Relaxed structures: Ia-3d Y3Al5O12(110) on Pnma LaLuO3(001)

1 cell of Y3Al5O12(110) on 2 of LaLuO3(001), with [1-11] along [110]; the film is strained by −0.6% and −2.1% in the plane and +1.0% along its normal. The learned potential PET-MAD placed the film on the substrate, for up to three pairs of terminations. DFT then relaxed up to 6 Å on each side of the interface, with the rest of the substrate held and the rest of the film rigid, and the same atoms of each slab alone.

The strained slab of Ia-3d Y3Al5O12(110) alone (50 Al, 120 O and 30 Y atoms), relaxed in r2SCAN+rVV10:
200
Lattice="5.9562 8.2952 0 -5.9562 8.2952 0 0 0 35.84" pbc="T T F"
O 0.596 8.591 6.968
Y -1.027 7.332 7.679
Al 1.832 7.587 7.666
O 0.784 6.194 7.818
O 2.783 10.115 8.019
O 1.295 12.39 7.97
O -0.163 3.745 8.285
O -1.99 10.495 8.275
Y 0.591 10.438 8.361
Y -2.559 3.812 8.501
Al -2.352 12.127 8.647
Al 0.365 2.215 8.74
O 3.152 7.533 8.689
O -4.785 6.757 8.829
O 5.264 9.22 8.847
O -1.223 13.363 8.777
O -1.405 5.819 9.195
Al 0.585 13.447 9.308
Al 0.472 5.144 9.384
O -0.793 8.6 9.38
O 2.232 4.401 9.523
Al 3.512 9.201 9.45
O -4.205 10 9.627
Al -2.461 9.393 9.717
O 1.666 9.416 10.184
Y -5.429 8.056 10.335
O 0.073 11.649 10.307
O 2.303 13.093 10.272
O 3.846 10.89 10.353
Al -2.57 6.134 10.517
Y 3.538 6.148 10.467
O 1.014 6.603 10.468
O -3.012 7.844 10.502
Al 0.46 8.26 10.61
O 4.076 8.264 11.015
O -0.162 14.293 11.029
O 0.1 4.279 11.08
O -2.14 10.155 11.276
Y 1.948 11.311 11.633
Al -1.031 3.042 11.656
Y 1.928 3.056 11.732
Al -0.985 11.415 11.673
O 0.115 1.818 12.105
O -2.174 12.627 12.066
O -1.914 6.076 12.183
O -0.161 8.304 12.241
Y 0.465 6.155 12.673
O 2.802 6.595 12.715
O -4.86 7.774 12.705
Y -2.544 8.194 12.729
Al 3.462 8.219 12.663
Al 0.446 14.445 12.67
O -2.143 3.451 12.944
O 0.096 10.953 12.962
O 2.23 9.421 13.064
O 1.668 13.243 13.084
O 1.662 4.433 13.599
O -3.726 9.948 13.6
Al 0.458 0.97 13.761
Al -2.521 5.119 13.762
Al 3.434 5.117 13.762
Al 0.457 9.265 13.762
O 4.64 8.581 13.925
O -0.748 14.095 13.925
O -0.752 5.293 14.455
O -1.311 9.091 14.455
O -2.891 6.788 14.598
O 0.827 7.597 14.599
O -0.157 2.457 14.776
Al 0.466 4.09 14.839
Al -2.53 10.292 14.839
Y 3.436 10.299 14.834
O -1.907 11.925 14.776
Y 0.454 12.379 14.835
O 1.066 10.231 15.303
O 2.829 12.449 15.303
O 3.073 5.922 15.46
O -5.139 8.459 15.46
Al -4.006 7.191 15.898
Y -1.032 7.192 15.902
Al 1.941 7.191 15.898
Y 4.924 7.191 15.899
O 3.075 8.456 16.34
O 0.818 14.221 16.341
O 1.056 4.149 16.5
O -3.123 10.235 16.499
Y 0.455 2.002 16.965
Al -2.527 4.089 16.961
Al 0.464 10.294 16.961
O 4.053 10.749 17.021
O -0.161 11.928 17.02
Y -2.518 12.38 16.964
O 0.837 6.786 17.203
O -2.901 7.596 17.203
O -1.311 5.299 17.342
O -0.754 9.085 17.343
O 5.209 8.575 17.875
O -1.317 14.102 17.875
Al 0.457 5.117 18.038
Al -2.521 9.265 18.038
Al 3.435 9.265 18.038
Al 0.457 13.413 18.038
O 1.661 9.954 18.201
O 2.231 12.722 18.201
O 2.224 4.936 18.733
O -4.289 9.448 18.734
O 0.077 3.45 18.874
O -2.141 10.933 18.873
Y -2.524 6.149 19.111
Al 3.441 6.146 19.115
O 2.817 7.78 19.055
Al -5.504 8.237 19.115
Y 0.459 8.232 19.111
O 1.075 14.898 19.055
O -0.144 6.087 19.577
O -1.921 8.296 19.577
O 3.797 10.073 19.736
O 0.096 12.604 19.735
Al -1.027 3.044 20.179
Y 1.947 3.044 20.174
Al -1.037 11.339 20.178
Y 1.946 11.339 20.176
O -2.16 4.312 20.617
O 0.096 10.071 20.616
O 4.043 6.082 20.773
O 5.807 8.299 20.774
Al 0.448 6.146 21.238
Al -2.513 8.237 21.237
Y 3.434 8.231 21.241
Y 0.459 14.447 21.241
O -3.136 6.606 21.301
O 1.071 7.777 21.3
O 0.088 2.639 21.478
O -2.151 11.744 21.478
O 1.667 4.944 21.62
O -3.731 9.44 21.621
O 2.23 9.948 22.152
O 1.662 12.728 22.151
Al 0.457 0.97 22.314
Al -2.522 5.117 22.314
Al 3.435 5.119 22.314
Al 0.458 9.265 22.313
O -0.748 5.8 22.477
O -1.316 8.581 22.477
O 4.645 9.091 23.008
O -0.752 13.588 23.008
O 3.065 6.788 23.151
O -5.129 7.597 23.152
Y -2.569 10.318 23.343
O -1.88 3.632 23.358
Y 0.441 4.094 23.431
Al 3.438 10.293 23.389
O -0.223 10.771 23.395
Al 0.476 12.402 23.427
O 1.05 1.965 23.866
O 2.894 4.089 23.96
O -2.86 5.957 23.981
O 0.835 8.475 23.965
Al -3.999 7.199 24.402
Y -1.031 7.224 24.375
Al 1.973 7.228 24.445
Y 4.92 7.163 24.507
O 0.78 5.997 24.811
O -2.892 8.527 24.803
O 2.81 10.184 25.012
O 1.156 12.464 25.047
Y 0.589 10.242 25.475
Al 0.469 2.014 25.576
Y -2.453 3.983 25.608
O -0.105 3.69 25.659
O 3.07 7.563 25.742
Al -2.586 12.454 25.684
O 0.966 15.092 25.778
O 5.217 9.062 25.862
O -1.253 13.573 25.919
O -0.812 8.579 26.294
O -1.93 10.861 26.278
O -1.342 5.832 26.365
Al 0.512 5.385 26.527
Al -2.647 9.159 26.503
Al 0.504 13.447 26.633
O 2.16 4.783 26.731
Al 3.492 9.13 26.681
O -4.311 9.815 26.739
O 1.675 9.266 27.275
O 0.328 11.723 27.309
O 3.657 10.879 27.364
Al -2.582 6.313 27.454
O 2.348 13.235 27.501
Y -5.582 8.131 27.669
O -3.036 7.9 27.782
Al 0.215 8.337 27.758
O 0.638 6.648 27.857
Y 3.634 6.032 27.957
O 4.177 8.233 28.14
Al -1.176 11.155 28.09
O -0.054 14.405 28.066
Y 1.955 11.082 28.487
O -0.442 9.676 28.771
O -2.014 12.395 28.863
